Relaxed point defects in AgCuCdGeSe4 (I-4)

Each is one defect in a periodic cell, named by the atoms that it adds and removes. Nearby atoms may have rearranged, and its site needn't be the most stable one. Unless it was free, the lattice is the bulk crystal's, which may come from another functional.

Cd in place of one Se atom (Ag6Cd7Cu6Ge6Se23, charge -2), loosely relaxed in r2SCAN:
48
Lattice="2.9434 -8.8303 -5.6965 2.9434 8.8303 -5.6965 8.8303 -2.9434 5.6965" pbc="T T T"
Ge 8.815 -0.04 -8.562
Cd 5.701 -2.824 -8.541
Cd 5.952 2.999 -8.417
Se 4.284 -4.614 -7.077
Se 7.594 -1.519 -7.114
Se 5.004 1.547 -6.471
Cu 5.851 -0.579 -5.974
Cu 5.675 -5.932 -5.677
Cu 11.787 -0.038 -5.674
Cu 5.872 5.919 -5.65
Ag 2.99 3.003 -5.585
Ag 8.858 -3.235 -5.388
Cd 7.043 1.508 -4.739
Se 10.534 -1.592 -4.406
Se 4.506 -7.459 -4.25
Se 6.948 -4.463 -4.26
Se 12.869 -4.435 -4.296
Se 4.598 -1.489 -4.221
Se 4.498 4.617 -4.188
Cd 8.997 0.273 -3.415
Cd 8.864 -5.841 -2.941
Ge 5.778 2.949 -2.928
Ge 5.925 -2.891 -2.76
Cd 2.928 0.138 -2.813
Ge 11.797 2.941 -2.821
Ge 11.892 -2.764 -2.666
Cd 8.739 5.882 -2.742
Se 7.462 -1.544 -1.563
Se 7.45 -7.649 -1.527
Se 10.358 -10.118 -1.381
Se 10.211 -4.218 -1.419
Se 1.498 -1.664 -1.425
Se 10.367 1.63 -1.444
Se 7.272 4.174 -1.387
Se 4.343 1.762 -1.295
Se 4.533 -4.166 -1.245
Ag 6.221 -5.894 -0.136
Cu 8.747 -2.898 -0.061
Ag 5.904 -0.021 -0.147
Cu 8.821 2.872 -0.11
Ag 11.687 -5.8 0
Ag 11.688 5.723 0.062
Se 7.559 1.408 1.333
Se 10.111 -7.371 1.446
Se 4.246 -1.41 1.369
Se 10.055 -1.428 1.352
Se 7.574 -4.386 1.477
Ge 8.791 -0.006 2.826

Cd in place of one Se atom (Ag6Cd7Cu6Ge6Se23, charge -4), relaxed in r2SCAN:
48
Lattice="2.9434 -8.8303 -5.6965 2.9434 8.8303 -5.6965 8.8303 -2.9434 5.6965" pbc="T T T"
Cd 5.533 -2.689 -8.356
Cd 5.944 2.999 -8.236
Se 7.646 -1.482 -7.148
Se 4.231 -4.636 -6.996
Se 4.696 1.358 -6.602
Cu 5.888 -0.557 -6.058
Ag 2.998 8.643 -5.686
Cu 5.721 -5.888 -5.593
Ag 2.966 3.088 -5.561
Ag 8.863 -3.301 -5.509
Cu 5.865 5.709 -5.495
Ag 9.357 2.403 -5.338
Cd 6.807 1.694 -4.897
Se 10.433 -1.482 -4.601
Se 12.888 -4.379 -4.385
Se 4.61 -1.391 -4.303
Se 4.509 -7.416 -4.202
Se 6.903 -4.305 -4.25
Se 4.306 4.667 -4.004
Cd 8.765 0.312 -3.515
Cd 8.833 -5.653 -3.093
Ge 5.958 -8.832 -2.891
Ge 11.802 -2.64 -2.873
Cd 2.983 0.097 -2.868
Ge 5.659 2.944 -2.922
Cd 8.789 5.816 -2.868
Ge 5.737 -2.84 -2.492
Se 7.588 -7.569 -1.651
Se 7.605 -1.372 -1.653
Se 10.258 -4.144 -1.505
Se 10.381 1.59 -1.547
Se 7.328 4.106 -1.473
Se 10.38 -10.184 -1.42
Se 1.639 -1.761 -1.385
Se 4.313 1.733 -1.254
Se 4.454 -4.732 -0.665
Ag 5.976 -0.023 -0.16
Cu 8.899 2.822 -0.151
Cu 8.813 -2.8 -0.141
Cu 8.932 -8.809 -0.049
Ag 11.678 -5.704 0.017
Se 4.261 -1.444 1.304
Se 7.698 -4.395 1.391
Se 10.079 -1.411 1.396
Se 7.581 1.457 1.352
Se 10.206 -7.386 1.468
Ge 8.79 0.007 2.837
Ge 8.93 -5.883 2.874

Cd in place of one Se atom (Ag6Cd7Cu6Ge6Se23, charge -1, atomic moments summing to 0.7 μB), relaxed in r2SCAN:
48
Lattice="2.9434 -8.8303 -5.6965 2.9434 8.8303 -5.6965 8.8303 -2.9434 5.6965" pbc="T T T"
Cd 5.717 -2.856 -8.569
Ge 8.813 -0.033 -8.574
Se 4.299 -4.609 -7.088
Se 7.584 -1.524 -7.142
Se 4.932 1.477 -6.59
Cu 5.835 -0.604 -5.99
Cu 5.678 -5.922 -5.676
Cu 11.815 -0.04 -5.676
Ag 2.999 2.978 -5.57
Cu 5.873 5.899 -5.637
Ag 8.839 -3.187 -5.39
Cd 7.006 1.493 -4.795
Se 10.507 -1.538 -4.4
Se 4.514 -7.455 -4.267
Se 6.969 -4.465 -4.257
Se 12.878 -4.41 -4.288
Se 4.597 -1.485 -4.222
Se 4.561 4.551 -4.185
Cd 8.937 0.236 -3.272
Cd 8.853 -5.86 -2.91
Ge 5.853 2.947 -2.859
Ge 5.933 -2.885 -2.78
Cd 2.917 0.128 -2.805
Ge 11.798 2.94 -2.822
Cd 8.751 5.905 -2.758
Cd 3.027 -5.813 -2.745
Ge 11.855 -2.763 -2.684
Se 7.426 -7.66 -1.494
Se 7.462 -1.547 -1.546
Se 10.367 -10.114 -1.38
Se 10.222 -4.203 -1.415
Se 1.498 -1.681 -1.415
Se 10.369 1.635 -1.419
Se 4.535 -4.143 -1.263
Se 4.354 1.772 -1.309
Se 7.295 4.213 -1.343
Ag 6.211 -5.864 -0.168
Ag 5.899 -0.007 -0.159
Cu 8.821 2.883 -0.089
Ag 11.699 -5.803 -0.013
Cu 8.751 -2.912 -0.045
Ag 11.694 5.724 0.047
Se 7.551 1.413 1.342
Se 10.114 -7.356 1.441
Se 4.244 -1.402 1.362
Se 10.05 -1.433 1.36
Se 7.559 -4.399 1.48
Ge 8.792 0.002 2.826

Cd in place of one Ag atom (Ag5Cd7Cu6Ge6Se24, charge +1), relaxed in r2SCAN:
48
Lattice="2.9434 -8.8303 -5.6965 2.9434 8.8303 -5.6965 8.8303 -2.9434 5.6965" pbc="T T T"
Cd 5.929 -2.986 -8.507
Ge 8.844 -0.034 -8.524
Cd 5.855 2.983 -8.513
Se 4.37 -4.629 -7.079
Se 7.38 -1.251 -7.078
Se 4.394 1.259 -7.083
Cd 2.943 -8.827 -5.697
Cu 5.883 -5.87 -5.724
Ag 8.818 -2.952 -5.683
Cu 5.88 0.002 -5.692
Cu 11.756 0.006 -5.675
Ag 2.942 2.941 -5.689
Ag 8.827 2.945 -5.695
Cu 5.874 5.881 -5.682
Se 4.636 -7.367 -4.281
Se 7.128 -4.403 -4.296
Se 13.037 -4.408 -4.277
Se 4.64 -1.516 -4.313
Se 10.514 -1.506 -4.306
Se 7.139 1.497 -4.303
Se 4.635 4.371 -4.298
Cd 8.835 -5.889 -2.86
Cd 2.993 0.025 -2.888
Ge 11.73 2.935 -2.87
Cd 8.789 5.844 -2.882
Ge 5.884 -2.954 -2.847
Ge 11.766 -2.912 -2.835
Cd 8.81 -0.011 -2.848
Ge 5.895 2.932 -2.845
Se 10.301 -10.081 -1.418
Se 7.333 -7.578 -1.396
Se 4.433 -4.188 -1.387
Se 10.337 -4.193 -1.412
Se 1.458 -1.69 -1.418
Se 7.32 -1.695 -1.391
Se 4.444 1.694 -1.39
Se 10.326 1.682 -1.397
Se 7.323 4.195 -1.379
Ag 11.765 -5.873 0.002
Cu 8.836 -2.94 -0.03
Ag 5.897 0.008 0.003
Cu 8.837 2.941 -0.017
Se 10.074 -7.314 1.393
Se 7.577 -4.431 1.373
Se 10.086 -1.461 1.387
Se 4.192 -1.44 1.381
Se 7.593 1.441 1.392
Ge 8.862 0.002 2.825

Cd in place of one Ge atom (Ag6Cd7Cu6Ge5Se24, charge -2), loosely relaxed in r2SCAN:
48
Lattice="2.9434 -8.8303 -5.6965 2.9434 8.8303 -5.6965 8.8303 -2.9434 5.6965" pbc="T T T"
Cd 5.976 -3.012 -8.605
Ge 8.83 -0.037 -8.538
Cd 5.844 2.945 -8.432
Se 4.403 -4.621 -7.087
Se 7.406 -1.312 -7.108
Se 4.362 1.22 -7.017
Ag 2.945 -8.812 -5.678
Cu 5.822 -5.928 -5.66
Cu 5.902 -0.071 -5.731
Ag 8.85 -2.919 -5.624
Se 7.267 1.365 -4.457
Se 4.539 4.468 -4.469
Se 7.104 -4.398 -4.324
Se 4.615 -1.504 -4.309
Se 10.577 -1.483 -4.267
Se 4.574 -7.381 -4.201
Se 13.097 -4.381 -4.221
Cd 8.845 -5.897 -2.938
Ge 5.871 -2.946 -2.858
Cd 8.801 0.001 -2.927
Ge 11.731 2.953 -2.872
Ge 11.801 -2.95 -2.835
Cd 2.961 0.05 -2.83
Cd 5.912 2.925 -2.835
Cd 8.814 5.862 -2.777
Se 1.39 -1.63 -1.473
Se 10.352 -10.063 -1.409
Se 7.371 -7.574 -1.449
Se 10.31 -4.211 -1.426
Se 4.422 -4.149 -1.368
Se 7.336 -1.694 -1.414
Se 10.279 1.708 -1.447
Se 4.32 1.556 -1.252
Se 7.457 4.319 -1.234
Cu 2.872 -2.86 -0.066
Cu 8.842 -8.815 -0.018
Ag 5.901 -5.881 -0.045
Ag 11.764 -5.89 -0.005
Cu 8.828 -2.94 -0.025
Ag 5.897 -0.034 0.038
Ag 11.715 0.028 -0.035
Cu 8.909 2.985 0.054
Se 10.089 -7.337 1.418
Se 7.562 -4.424 1.363
Se 4.184 -1.481 1.41
Se 10.072 -1.439 1.377
Se 7.626 1.439 1.357
Ge 8.857 0.014 2.845

Cd in place of one Ge atom (Ag6Cd7Cu6Ge5Se24, charge -1, atomic moments summing to 0.8 μB), loosely relaxed in r2SCAN:
48
Lattice="2.9434 -8.8303 -5.6965 2.9434 8.8303 -5.6965 8.8303 -2.9434 5.6965" pbc="T T T"
Cd 5.965 -3.006 -8.597
Ge 8.833 -0.031 -8.527
Cd 5.843 2.952 -8.432
Se 4.414 -4.626 -7.081
Se 7.416 -1.322 -7.095
Se 4.356 1.224 -7.02
Ag 2.945 -8.813 -5.689
Cu 5.908 -0.066 -5.745
Cu 5.813 -5.941 -5.647
Ag 8.861 -2.938 -5.623
Se 7.258 1.376 -4.465
Se 4.541 4.469 -4.466
Se 7.102 -4.396 -4.322
Se 4.619 -1.502 -4.312
Se 10.578 -1.489 -4.272
Se 4.565 -7.39 -4.192
Se 13.094 -4.373 -4.225
Cd 8.84 -5.9 -2.934
Ge 5.874 -2.938 -2.856
Cd 8.797 -0.004 -2.938
Ge 11.788 -2.954 -2.827
Cd 2.959 0.041 -2.838
Cd 5.911 2.922 -2.826
Cd 8.834 5.876 -2.793
Se 1.392 -1.634 -1.467
Se 10.359 -10.058 -1.405
Se 7.374 -7.575 -1.437
Se 10.305 -4.217 -1.419
Se 4.426 -4.141 -1.37
Se 7.335 -1.682 -1.41
Se 10.269 1.709 -1.448
Se 4.31 1.56 -1.254
Se 7.478 4.321 -1.244
Ag 5.898 -5.882 -0.059
Cu 2.867 -2.864 -0.062
Cu 8.847 -8.819 -0.017
Ag 11.769 -5.894 -0.01
Cu 8.826 -2.935 -0.026
Ag 5.881 -0.039 0.036
Ag 11.714 0.041 -0.041
Cu 8.912 2.982 0.053
Se 10.089 -7.336 1.42
Se 7.563 -4.426 1.36
Se 4.178 -1.479 1.416
Se 10.079 -1.437 1.376
Se 7.62 1.432 1.359
Ge 8.79 -5.876 2.82
Ge 8.863 0.011 2.847

Ge in place of one Se atom (Ag6Cd6Cu6Ge7Se23, charge -2), relaxed in r2SCAN:
48
Lattice="2.9434 -8.8303 -5.6965 2.9434 8.8303 -5.6965 8.8303 -2.9434 5.6965" pbc="T T T"
Ag 5.914 -0.018 -11.361
Cd 5.809 -2.977 -8.564
Cd 5.906 2.926 -8.366
Se 7.408 -1.332 -7.145
Se 4.31 -4.611 -7.05
Se 4.385 1.186 -7.03
Cu 5.913 -0.109 -5.796
Cu 5.832 -5.854 -5.672
Ag 8.852 -2.984 -5.671
Ag 3.007 3.004 -5.689
Ag 8.943 2.844 -5.472
Ge 7.087 1.481 -4.604
Se 13.006 -4.399 -4.32
Se 7.089 -4.345 -4.293
Se 10.491 -1.472 -4.332
Se 4.609 -1.441 -4.299
Se 4.62 -7.377 -4.242
Se 4.611 4.458 -4.234
Cd 8.661 0.146 -3.08
Ge 5.945 2.829 -2.984
Cd 8.812 -5.862 -2.923
Ge 11.747 -2.903 -2.892
Ge 5.911 -8.848 -2.845
Ge 5.815 -2.93 -2.802
Cd 2.949 0.055 -2.822
Ge 11.813 2.93 -2.793
Cd 8.805 5.821 -2.828
Se 10.335 -10.113 -1.401
Se 7.378 -7.561 -1.424
Se 10.296 -4.201 -1.445
Se 1.518 -1.697 -1.358
Se 7.35 -1.684 -1.428
Se 10.33 1.662 -1.422
Se 4.385 1.76 -1.383
Se 7.298 4.169 -1.406
Se 4.555 -4.301 -1.242
Ag 5.892 0.042 -0.112
Cu 8.842 2.936 -0.056
Cu 8.851 -8.824 -0.006
Cu 3.017 -2.982 0.023
Cu 8.845 -2.912 -0.029
Ag 11.722 -5.819 0.065
Se 7.677 -4.413 1.436
Se 4.258 -1.425 1.389
Se 10.104 -1.412 1.382
Se 7.578 1.442 1.368
Se 10.125 -7.375 1.468
Ge 8.813 -0.002 2.839

Ge in place of one Se atom (Ag6Cd6Cu6Ge7Se23, charge -1, atomic moments summing to 0.6 μB), relaxed in r2SCAN:
48
Lattice="2.9434 -8.8303 -5.6965 2.9434 8.8303 -5.6965 8.8303 -2.9434 5.6965" pbc="T T T"
Cd 5.833 -2.967 -8.579
Ge 8.832 -0.025 -8.552
Cd 5.89 2.934 -8.427
Se 4.328 -4.608 -7.074
Se 7.4 -1.329 -7.137
Se 4.361 1.198 -7.072
Cu 5.868 -0.109 -5.799
Cu 5.82 -5.862 -5.689
Ag 3 2.955 -5.665
Cu 5.905 5.859 -5.685
Ag 2.965 8.802 -5.669
Ag 8.834 -2.978 -5.649
Ag 2.927 -2.877 -5.643
Ag 8.925 2.825 -5.586
Ge 7.074 1.416 -4.544
Se 4.612 -7.382 -4.256
Se 7.094 -4.383 -4.289
Se 13.001 -4.397 -4.313
Se 4.642 -1.47 -4.256
Se 10.508 -1.489 -4.323
Se 4.616 4.427 -4.255
Cd 8.817 0.224 -3.054
Cd 8.833 -5.883 -2.897
Ge 11.741 -2.931 -2.885
Ge 5.939 2.851 -2.945
Ge 5.901 -2.93 -2.793
Cd 2.959 0.071 -2.812
Ge 11.798 2.95 -2.807
Cd 8.796 5.861 -2.81
Se 10.344 -10.105 -1.391
Se 7.379 -7.608 -1.427
Se 10.3 -4.203 -1.421
Se 1.501 -1.677 -1.392
Se 7.391 -1.638 -1.446
Se 10.371 1.699 -1.362
Se 4.415 1.755 -1.371
Se 7.292 4.195 -1.399
Se 4.514 -4.24 -1.299
Ag 5.885 0.004 -0.079
Cu 8.874 -8.834 0.016
Cu 8.818 -2.916 -0.021
Cu 8.812 2.954 -0.043
Se 10.115 -7.339 1.449
Se 7.61 -4.426 1.426
Se 4.22 -1.438 1.381
Se 10.085 -1.429 1.393
Se 7.576 1.434 1.361
Ge 8.812 0.001 2.841

Ge in place of one Ag atom (Ag5Cd6Cu6Ge7Se24, charge +3), loosely relaxed in r2SCAN:
48
Lattice="2.9434 -8.8303 -5.6965 2.9434 8.8303 -5.6965 8.8303 -2.9434 5.6965" pbc="T T T"
Cd 6.011 -3.006 -8.517
Ge 8.869 -0.103 -8.507
Cd 5.795 3.012 -8.528
Se 4.378 -4.573 -7.087
Se 7.368 -1.246 -7.053
Se 4.417 1.259 -7.091
Cu 5.819 -5.896 -5.749
Ag 8.745 -3.002 -5.659
Cu 5.867 -0.005 -5.652
Cu 11.751 -0.028 -5.672
Ag 2.978 2.924 -5.668
Ge 2.954 8.817 -5.684
Se 4.557 -7.446 -4.387
Se 13.126 -4.337 -4.376
Se 7.048 -4.457 -4.278
Se 4.607 -1.515 -4.304
Se 10.467 -1.516 -4.327
Se 7.142 1.511 -4.311
Se 4.678 4.372 -4.316
Cd 8.834 -5.868 -2.877
Cd 3.046 0.1 -2.899
Ge 11.643 2.925 -2.879
Ge 5.847 -2.954 -2.842
Ge 11.755 -2.839 -2.839
Cd 8.765 -0.015 -2.848
Ge 5.913 2.935 -2.837
Cd 8.769 5.788 -2.85
Se 10.377 -4.2 -1.455
Se 7.351 -7.589 -1.422
Se 4.37 -4.177 -1.396
Se 7.313 -1.729 -1.392
Se 10.326 1.64 -1.382
Se 4.469 1.708 -1.364
Se 10.406 -10.168 -1.292
Se 1.383 -1.586 -1.34
Se 7.312 4.186 -1.33
Cu 8.85 -2.977 -0.067
Ag 5.88 -5.873 -0.021
Ag 11.747 -5.859 0.015
Cu 2.926 -2.865 0.01
Ag 5.958 0.031 -0.012
Cu 8.878 2.938 0
Se 10.038 -7.274 1.382
Se 7.564 -4.412 1.362
Se 10.092 -1.483 1.365
Se 4.265 -1.429 1.39
Se 7.629 1.451 1.421
Ge 8.95 0.015 2.809

Ge in place of one Ag atom (Ag5Cd6Cu6Ge7Se24, charge +1), relaxed in r2SCAN:
48
Lattice="2.9434 -8.8303 -5.6965 2.9434 8.8303 -5.6965 8.8303 -2.9434 5.6965" pbc="T T T"
Cd 5.952 -2.999 -8.476
Ge 8.862 -0.036 -8.513
Cd 5.87 2.961 -8.503
Se 4.367 -4.64 -7.079
Se 7.388 -1.24 -7.067
Se 4.392 1.249 -7.075
Cu 5.884 -5.887 -5.723
Ag 8.814 -2.952 -5.676
Cu 5.88 0.002 -5.679
Cu 11.753 0.012 -5.657
Cu 5.87 5.868 -5.673
Se 4.651 -7.383 -4.276
Se 7.125 -4.404 -4.296
Se 4.638 -1.518 -4.312
Se 10.518 -1.517 -4.298
Se 7.145 1.497 -4.299
Se 4.63 4.363 -4.298
Se 13.01 -4.454 -4.215
Cd 8.832 -5.885 -2.855
Cd 2.994 0.041 -2.901
Ge 11.755 2.912 -2.879
Cd 8.793 5.852 -2.906
Ge 5.884 -2.955 -2.846
Ge 11.752 -2.928 -2.813
Cd 8.818 -0.012 -2.845
Ge 5.901 2.934 -2.846
Se 10.255 -10.013 -1.477
Se 7.333 -7.569 -1.386
Se 4.439 -4.195 -1.385
Se 10.313 -4.188 -1.384
Se 1.5 -1.719 -1.443
Se 7.311 -1.685 -1.391
Se 4.45 1.693 -1.397
Se 10.333 1.687 -1.398
Se 7.322 4.216 -1.394
Ag 5.885 -5.881 0.003
Ag 11.774 -5.868 -0.016
Cu 8.813 -2.927 -0.021
Ag 5.897 0.015 0.016
Ag 11.769 -0.009 0.004
Cu 8.84 2.969 -0.041
Ge 11.737 5.874 -0.028
Se 10.107 -7.336 1.387
Se 7.592 -4.445 1.381
Se 4.188 -1.439 1.371
Se 10.069 -1.449 1.385
Se 7.586 1.477 1.364
Ge 8.843 0.038 2.797

Ge in place of one Ag atom (Ag5Cd6Cu6Ge7Se24, charge +2, atomic moments summing to 0.8 μB), relaxed in r2SCAN:
48
Lattice="2.9434 -8.8303 -5.6965 2.9434 8.8303 -5.6965 8.8303 -2.9434 5.6965" pbc="T T T"
Cd 5.978 -3.003 -8.496
Ge 8.867 -0.066 -8.509
Cd 5.838 2.979 -8.511
Se 4.366 -4.605 -7.085
Se 7.383 -1.246 -7.06
Se 4.404 1.252 -7.077
Cu 5.842 -5.891 -5.733
Ag 8.786 -2.978 -5.662
Cu 5.875 -0.007 -5.666
Cu 11.752 -0.015 -5.668
Ag 2.958 2.933 -5.677
Se 4.616 -7.411 -4.317
Se 7.085 -4.425 -4.291
Se 13.057 -4.405 -4.289
Se 4.618 -1.517 -4.308
Se 10.495 -1.52 -4.305
Se 7.143 1.499 -4.304
Se 4.655 4.371 -4.307
Cd 8.831 -5.869 -2.869
Cd 3.014 0.068 -2.898
Ge 11.705 2.916 -2.88
Cd 8.788 5.821 -2.884
Ge 5.863 -2.952 -2.846
Ge 11.759 -2.889 -2.824
Cd 8.796 -0.014 -2.844
Ge 5.905 2.934 -2.845
Se 10.322 -10.081 -1.396
Se 7.346 -7.576 -1.404
Se 4.409 -4.189 -1.389
Se 10.341 -4.189 -1.417
Se 1.45 -1.67 -1.402
Se 7.311 -1.705 -1.395
Se 4.454 1.706 -1.383
Se 10.331 1.666 -1.39
Se 7.315 4.205 -1.371
Ag 5.881 -5.882 -0.002
Ag 11.754 -5.863 0
Cu 2.933 -2.912 0.018
Cu 8.83 -2.943 -0.041
Ag 5.928 0.03 -0.006
Cu 8.852 2.959 -0.029
Ge 11.764 5.87 -0.009
Se 10.074 -7.314 1.386
Se 7.584 -4.432 1.369
Se 10.08 -1.461 1.378
Se 4.232 -1.429 1.381
Se 7.605 1.467 1.392
Ge 8.888 0.027 2.803

Ge in place of one Cu atom (Ag6Cd6Cu5Ge7Se24, charge +3), relaxed in r2SCAN:
48
Lattice="2.9434 -8.8303 -5.6965 2.9434 8.8303 -5.6965 8.8303 -2.9434 5.6965" pbc="T T T"
Cd 5.768 -3.056 -8.588
Se 4.359 -4.674 -7.061
Se 7.383 -1.307 -7.07
Se 4.398 1.285 -7.102
Cu 5.874 -5.913 -5.695
Ge 5.88 -0.004 -5.691
Ag 8.896 -2.99 -5.587
Ag 2.936 2.998 -5.632
Se 13.072 -4.409 -4.355
Se 4.596 -7.401 -4.322
Se 7.141 -4.419 -4.307
Se 4.572 -1.499 -4.309
Se 10.62 -1.516 -4.294
Se 7.188 1.516 -4.314
Se 4.644 4.417 -4.31
Ge 5.927 -8.727 -2.868
Cd 8.853 -5.923 -2.858
Cd 3.057 -5.775 -2.913
Ge 11.75 -3.088 -2.891
Ge 6.004 -2.962 -2.817
Cd 8.938 -0.096 -2.802
Cd 2.817 0.111 -2.79
Ge 5.786 2.979 -2.788
Se 10.325 -10.088 -1.412
Se 7.354 -7.582 -1.353
Se 10.279 -4.179 -1.385
Se 4.456 -4.102 -1.402
Se 1.448 -1.712 -1.431
Se 7.315 -1.617 -1.365
Se 10.338 1.681 -1.421
Se 7.332 4.173 -1.409
Se 4.441 1.649 -1.349
Ag 11.713 -5.898 -0.072
Ag 5.913 -5.84 -0.104
Cu 8.877 -8.83 -0.006
Cu 2.928 -2.908 -0.013
Cu 8.776 -2.918 0.001
Cu 8.847 2.933 -0.027
Ag 5.848 -0.032 0.135
Se 10.098 -7.337 1.394
Se 7.554 -4.448 1.373
Se 10.051 -1.421 1.359
Se 7.586 1.452 1.377
Se 4.126 -1.463 1.461
Ge 8.819 -5.888 2.813
Cd 5.901 -2.946 2.85
Ge 8.801 -0.001 2.834
Ag 8.848 -2.952 5.607

Ge in place of one Cu atom (Ag6Cd6Cu5Ge7Se24, charge +2, atomic moments summing to 0.7 μB), relaxed in r2SCAN:
48
Lattice="2.9434 -8.8303 -5.6965 2.9434 8.8303 -5.6965 8.8303 -2.9434 5.6965" pbc="T T T"
Cd 5.786 -3.027 -8.637
Se 7.443 -1.353 -7.196
Se 4.321 1.362 -7.206
Se 4.374 -4.647 -7.089
Cu 5.873 -5.882 -5.708
Ge 5.867 -0.009 -5.704
Ag 8.832 -2.958 -5.593
Ag 2.929 2.957 -5.611
Se 13.039 -4.366 -4.352
Se 4.624 -7.407 -4.349
Se 7.131 -4.416 -4.289
Se 10.538 -1.474 -4.322
Se 4.652 4.387 -4.309
Se 4.531 -1.581 -4.192
Se 7.227 1.564 -4.21
Cd 3.029 -5.795 -2.959
Ge 5.942 -8.783 -2.917
Cd 8.859 -5.909 -2.861
Ge 11.72 -3.002 -2.916
Ge 11.772 2.93 -2.859
Ge 5.953 -3 -2.78
Cd 8.903 -0.069 -2.757
Cd 2.853 0.072 -2.753
Ge 5.837 2.996 -2.773
Se 10.319 -10.075 -1.413
Se 7.339 -7.583 -1.402
Se 4.442 -4.193 -1.369
Se 10.303 -4.172 -1.401
Se 1.441 -1.722 -1.388
Se 4.451 1.683 -1.351
Se 10.347 1.686 -1.382
Se 7.326 4.221 -1.368
Se 7.323 -1.678 -1.343
Ag 5.933 -5.879 -0.051
Ag 11.739 -5.885 -0.074
Cu 8.843 -8.822 -0.027
Cu 8.807 -2.954 0.023
Cu 2.945 -2.943 -0.006
Cu 8.841 2.953 -0.026
Ag 5.891 0.005 0.069
Se 10.078 -7.323 1.366
Se 7.568 -4.457 1.405
Se 4.194 -1.466 1.389
Se 10.065 -1.452 1.4
Se 7.602 1.458 1.381
Ge 8.812 0 2.838
Cd 5.898 -2.951 2.851
Ag 8.834 -2.936 5.614

Ge in place of one Cd atom (Ag6Cd5Cu6Ge7Se24, charge +2), relaxed in r2SCAN:
48
Lattice="2.9434 -8.8303 -5.6965 2.9434 8.8303 -5.6965 8.8303 -2.9434 5.6965" pbc="T T T"
Cd 5.885 -2.943 -8.541
Ge 8.847 -0.015 -8.472
Se 4.371 -4.633 -7.113
Se 7.373 -1.24 -7.063
Se 4.5 1.381 -7.144
Ag 2.973 -8.764 -5.692
Cu 5.864 -5.877 -5.712
Ag 8.843 -2.935 -5.693
Cu 5.885 0.062 -5.703
Ag 2.953 2.928 -5.703
Ag 8.762 2.951 -5.691
Cu 5.848 5.845 -5.698
Se 4.612 -1.503 -4.361
Se 7.163 -4.416 -4.317
Se 13.062 -4.366 -4.326
Se 10.516 -1.469 -4.291
Se 4.615 4.368 -4.274
Se 4.568 -7.271 -4.228
Se 7.13 1.495 -4.239
Ge 5.884 -2.958 -2.943
Ge 11.799 -2.928 -2.913
Cd 2.945 0.008 -2.872
Ge 2.969 -5.903 -2.845
Cd 8.898 -5.865 -2.832
Cd 8.795 -0.033 -2.8
Ge 5.865 2.947 -2.811
Ge 11.777 2.918 -2.783
Se 10.331 -10.113 -1.473
Se 4.317 -4.286 -1.473
Se 7.355 -7.541 -1.365
Se 10.396 -4.131 -1.37
Se 7.248 -1.765 -1.376
Se 1.452 -1.677 -1.382
Se 4.422 1.666 -1.371
Se 10.318 1.679 -1.366
Se 7.335 4.225 -1.406
Cu 8.879 -8.853 -0.033
Ag 11.738 -5.927 0.01
Cu 8.8 -2.958 -0.013
Ag 5.906 0.001 0.026
Cu 8.828 2.98 -0.018
Se 7.63 -4.532 1.353
Se 10.078 -1.462 1.355
Se 4.142 -1.412 1.364
Se 7.595 1.463 1.367
Se 10.202 -7.487 1.473
Cd 5.884 -2.97 2.773
Ge 8.841 0.002 2.805
